Relaxed structures: Pnma CaZrO3(010) on Pm-3m PbTiO3(100)

1 cell of CaZrO3(010) on 2 of PbTiO3(100), with [100] along [011]; the film is strained by −0.3% and −3.6% in the plane and +1.4% along its normal. The learned potential PET-MAD placed the film on the substrate, for up to three pairs of terminations. DFT then relaxed up to 6 Å on each side of the interface, with the rest of the substrate held and the rest of the film rigid, and the same atoms of each slab alone.

The strained slab of Pnma CaZrO3(010) alone (10 Ca, 30 O and 10 Zr atoms), relaxed in r2SCAN+rVV10:
50
Lattice="3.9296 3.9296 0 -3.9296 3.9296 0 0 0 32" pbc="T T F"
O -1.762 5.446 6.714
O 1.515 6.098 6.714
Ca -3.558 4.061 6.863
Ca 0.131 4.302 6.864
O 0.047 2.586 8.329
O 2.585 3.977 8.327
Zr -1.883 2.001 8.703
Zr 2.001 2.047 8.703
O -2.429 3.981 9.091
O 0.051 5.432 9.093
Ca -0.165 3.834 10.745
Ca -0.095 7.694 10.744
O -1.358 1.77 10.753
O 1.77 2.573 10.753
O -2.353 3.986 12.313
O 0.055 5.505 12.316
Zr -1.911 2.019 12.771
Zr 2.018 2.019 12.772
O 0.051 2.459 13.232
O 2.451 3.981 13.236
Ca 0.192 0.288 14.798
Ca 0.283 4.134 14.798
O -1.662 5.386 14.8
O 1.458 6.212 14.8
O 0.053 2.463 16.369
O 2.458 3.982 16.367
Zr -1.91 2.02 16.826
Zr 2.019 2.019 16.826
O -2.346 3.988 17.292
O 0.058 5.512 17.288
O -1.349 1.758 18.855
O 1.77 2.582 18.855
Ca -0.174 3.834 18.853
Ca -0.086 7.678 18.853
O -2.353 3.986 20.423
O 0.055 5.505 20.425
Zr -1.917 2.009 20.871
Zr 2.011 2.012 20.873
O 0.047 2.443 21.36
O 2.441 3.976 21.366
O -1.629 5.361 22.901
O 1.433 6.231 22.901
Ca 0.129 0.317 23.008
Ca 0.316 4.059 23.006
O 0.019 2.281 24.463
O 2.286 3.946 24.469
Zr -1.991 2.115 24.833
Zr -1.814 5.867 24.834
O -2.455 3.985 25.288
O 0.057 5.4 25.28

The interface (10 Ca, 60 O, 10 Pb, 10 Ti and 10 Zr atoms), relaxed in r2SCAN+rVV10:
100
Lattice="3.9296 3.9296 0 -3.9296 3.9296 0 0 0 51.2" pbc="T T F"
O 1.829 1.958 6.612
Pb -3.491 3.977 6.627
Pb 0.438 3.977 6.627
O 1.829 5.888 6.612
O -0.039 1.934 8.533
Ti -1.837 1.986 8.486
O -2.087 3.921 8.495
O 1.842 3.921 8.495
Ti -1.837 5.916 8.486
O -0.039 5.864 8.533
O 1.879 1.951 10.509
Pb -3.72 3.962 10.541
Pb 0.21 3.962 10.541
O 1.879 5.88 10.509
Ti -1.965 1.965 12.469
O 0 1.965 12.469
Ti 1.965 1.965 12.469
O -1.965 3.93 12.469
O 1.965 3.93 12.469
O 0 5.894 12.469
Pb 0 0 14.434
O -1.965 1.965 14.434
O 1.965 1.965 14.434
Pb 0 3.93 14.434
Ti -1.965 1.965 16.399
O 0 1.965 16.399
Ti 1.965 1.965 16.399
O -1.965 3.93 16.399
O 1.965 3.93 16.399
O 0 5.894 16.399
Pb 0 0 18.364
O -1.965 1.965 18.364
O 1.965 1.965 18.364
Pb 0 3.93 18.364
O 0.03 2.023 20.241
O 2.028 3.956 20.241
Ti 1.885 1.909 20.315
Ti 1.905 5.818 20.315
O -1.948 3.962 20.373
O 0.035 5.909 20.373
O -1.731 1.883 22.319
O 1.885 2.197 22.319
Pb -0.119 3.769 22.277
Pb 3.768 3.812 22.277
O -2.163 3.997 23.945
O 0.068 5.695 23.948
Ti -2.029 5.753 24.252
Ti 1.825 5.829 24.252
O 0.117 2.474 24.549
O 2.474 4.044 24.55
O -2.433 2.622 26.07
O -1.304 5.422 26.069
Zr -0.432 3.483 26.431
Zr 3.487 3.493 26.431
O -0.205 1.431 27.047
O 1.436 3.72 27.048
Ca 1.622 1.729 28.412
O -1.053 3.711 28.393
Ca 1.735 5.546 28.414
O -0.213 6.802 28.393
O -0.03 1.479 30.008
O 1.485 3.895 30.013
Zr -0.478 3.443 30.444
Zr -0.48 7.376 30.444
O -2.441 3.006 30.899
O -0.917 5.413 30.899
O 0.077 3.184 32.459
O 3.196 4.008 32.459
Ca -2.59 5.175 32.457
Ca 1.252 5.261 32.457
O -2.448 3.002 34.03
O -0.927 5.413 34.027
Zr -0.485 3.446 34.485
Zr 3.444 3.445 34.485
O 1.477 3.885 34.946
O -0.052 1.478 34.95
Ca 1.618 1.714 36.512
O -1.046 3.709 36.514
Ca 1.709 5.56 36.512
O -0.236 6.812 36.514
O -0.046 1.479 38.081
O 1.479 3.889 38.083
Zr -0.484 3.447 38.54
Zr 3.445 3.446 38.54
O -2.446 3.009 39.002
O -0.919 5.414 39.006
O 0.07 3.2 40.55
O 3.201 4.001 40.55
Ca -2.605 5.2 40.56
Ca 1.272 5.254 40.559
O -2.46 2.909 42.225
O -1.022 5.4 42.226
Zr -0.464 3.424 42.608
Zr 3.424 3.464 42.608
O 0.069 1.466 42.982
O 1.466 3.999 42.981
Ca -2.139 5.475 44.447
Ca 1.55 5.72 44.446
O -0.994 3.586 44.599
O -0.344 6.864 44.599

The strained slab of Pnma CaZrO3(010) alone (10 Ca, 30 O and 10 Zr atoms), relaxed in r2SCAN+rVV10:
50
Lattice="3.9296 3.9296 0 -3.9296 3.9296 0 0 0 32" pbc="T T F"
O -2.439 2.899 6.707
O -1.013 5.406 6.698
Zr -0.561 3.54 7.172
Zr -0.378 7.285 7.173
O -0.226 1.438 7.541
O 1.452 3.689 7.545
Ca 1.55 1.746 8.986
Ca 1.759 5.469 8.985
O -1.064 3.734 9.102
O -0.186 6.781 9.103
O -0.063 1.473 10.634
O 1.484 3.856 10.639
Zr -0.485 3.434 11.136
Zr -0.483 7.363 11.137
O -2.44 3.046 11.626
O -0.872 5.408 11.626
O 0.081 3.182 13.145
O 3.2 4.007 13.145
Ca -2.586 5.174 13.143
Ca 1.256 5.259 13.143
O -2.445 3 14.716
O -0.923 5.411 14.713
Zr -0.481 3.444 15.171
Zr -0.482 7.373 15.171
O -0.048 1.477 15.636
O 1.481 3.884 15.632
Ca 1.622 1.713 17.198
O -1.042 3.707 17.2
Ca 1.713 5.559 17.198
O -0.232 6.811 17.2
O -0.042 1.477 18.767
O 1.483 3.888 18.769
Zr -0.48 3.445 19.226
Zr -0.48 7.374 19.226
O -2.442 3.007 19.688
O -0.916 5.412 19.692
O 0.074 3.198 21.236
O 3.205 3.999 21.236
Ca -2.602 5.198 21.247
Ca 1.275 5.253 21.245
O -2.456 2.907 22.911
O -1.018 5.398 22.912
Zr -0.46 3.422 23.294
Zr 3.428 3.463 23.294
O 0.073 1.465 23.668
O 1.47 3.998 23.667
Ca -2.135 5.474 25.133
Ca 1.554 5.718 25.132
O -0.99 3.585 25.285
O -0.34 6.862 25.285

The interface (10 Ca, 60 O, 10 Pb, 10 Ti and 10 Zr atoms), relaxed in r2SCAN+rVV10:
100
Lattice="3.9296 3.9296 0 -3.9296 3.9296 0 0 0 51.2" pbc="T T F"
O 0.057 2.022 6.564
O -1.902 3.98 6.569
O 2.028 3.98 6.569
O 0.057 5.951 6.564
Ti 1.885 1.895 6.708
Ti 1.885 5.824 6.708
Pb -0.122 3.829 8.4
Pb 3.807 3.829 8.4
O -1.912 2.011 8.533
O -1.912 5.941 8.533
O 0.043 2.012 10.531
O -1.908 3.965 10.533
O 2.021 3.965 10.533
O 0.042 5.941 10.531
Ti 1.895 1.903 10.553
Ti 1.895 5.833 10.553
Pb 0 0 12.474
O -1.965 1.965 12.474
O 1.965 1.965 12.474
Pb 0 3.93 12.474
Ti -1.965 1.965 14.438
O 0 1.965 14.438
Ti 1.965 1.965 14.438
O -1.965 3.93 14.438
O 1.965 3.93 14.438
O 0 5.894 14.438
Pb 0 0 16.403
O -1.965 1.965 16.403
O 1.965 1.965 16.403
Pb 0 3.93 16.403
Ti -1.965 1.965 18.368
O 0 1.965 18.368
Ti 1.965 1.965 18.368
O -1.965 3.93 18.368
O 1.965 3.93 18.368
O 0 5.894 18.368
Pb 0.103 0.128 20.315
O 1.871 1.957 20.334
Pb 0.137 4.025 20.315
O 1.954 5.805 20.334
O -2.019 3.9 22.216
O -0.031 5.842 22.219
Ti -1.902 2.06 22.31
Ti -1.867 5.955 22.31
O -0.043 1.885 22.366
O 1.882 3.888 22.367
Pb 0.12 0.149 24.202
Pb 0.149 4.046 24.202
O -1.911 5.73 24.278
O 1.799 5.949 24.278
O 0.029 1.385 26.22
O 1.387 3.958 26.218
Zr -1.881 1.996 26.463
Zr 1.997 2.048 26.463
O -1.552 3.952 26.853
O 0.023 6.305 26.856
Ca -3.669 4.116 28.421
Ca 0.187 4.19 28.419
O 1.471 2.251 28.465
O 2.25 5.401 28.466
O -1.459 3.971 30.022
O 0.041 6.403 30.029
Zr -1.929 2.014 30.493
Zr -1.917 5.93 30.493
O 0.047 1.575 30.949
O 1.574 3.978 30.948
O -2.171 2.577 32.51
Ca -0.098 3.744 32.508
Ca 3.744 3.829 32.508
O -1.361 5.682 32.51
O 0.043 1.57 34.081
O 1.564 3.981 34.078
Zr -1.924 2.014 34.536
Zr 2.006 2.014 34.536
O -1.49 3.976 35.001
O 0.039 6.383 34.996
O 1.446 2.277 36.565
Ca -3.659 4.129 36.562
Ca 0.18 4.213 36.562
O 2.255 5.381 36.565
O -1.484 3.977 38.132
O 0.041 6.388 38.134
Zr -1.922 2.014 38.59
Zr 2.007 2.015 38.591
O 0.046 1.577 39.053
O 1.572 3.982 39.057
O -2.167 2.569 40.6
Ca -0.114 3.768 40.611
Ca 3.763 3.823 40.609
O -1.368 5.698 40.601
O 0.032 1.477 42.275
O 1.47 3.968 42.277
Zr -1.944 2.033 42.659
Zr -1.902 5.922 42.659
O -1.369 3.964 43.033
O 0.028 6.498 43.032
Ca 0.112 0.359 44.497
Ca 0.352 4.044 44.498
O 1.497 2.155 44.65
O 2.148 5.432 44.65
